Relaxed point defects in Yb6Cu22Zn (R3m)

Each is one defect in a periodic cell, named by the atoms that it adds and removes. Nearby atoms may have rearranged, and its site needn't be the most stable one. Unless it was free, the lattice is the bulk crystal's, which may come from another functional.

One interstitial H atom (Cu22HYb6Zn), relaxed in r2SCAN with the lattice free:
30
Lattice="4.2459 2.4513 -13.8353 -4.2459 2.4513 -13.8353 0 0 20.753" pbc="T T T"
Cu 0.009 2.464 -13.839
Cu 0.009 2.42 -11.234
Yb 0.009 2.851 -8.383
Cu -2.115 1.238 -6.921
Cu 2.132 1.238 -6.921
Cu 0.009 1.484 -5.717
Cu -2.152 1.26 -4.316
Cu 2.17 1.26 -4.316
Cu 0.009 2.463 -3.468
Yb -1.779 1.045 -1.465
Yb 1.797 1.045 -1.465
Cu 0.009 3.43 -1.217
H 0.009 0.013 0.001
Cu -2.963 1.728 1.2
Cu 2.98 1.728 1.2
Yb 0.009 2.036 1.454
Cu -2.115 1.239 3.45
Cu 2.133 1.239 3.45
Cu 0.009 0.013 3.636
Cu 0.009 2.506 4.302
Cu -1.278 0.755 5.7
Cu 1.295 0.755 5.7
Zn 0.009 0.013 7.877
Yb -2.485 1.452 8.371
Yb 2.502 1.452 8.371
Cu 0.009 0.013 10.397
Cu -2.078 1.217 11.22
Cu 2.095 1.217 11.22
Cu 0.009 0.013 12.914
Cu 0.009 0.013 17.112
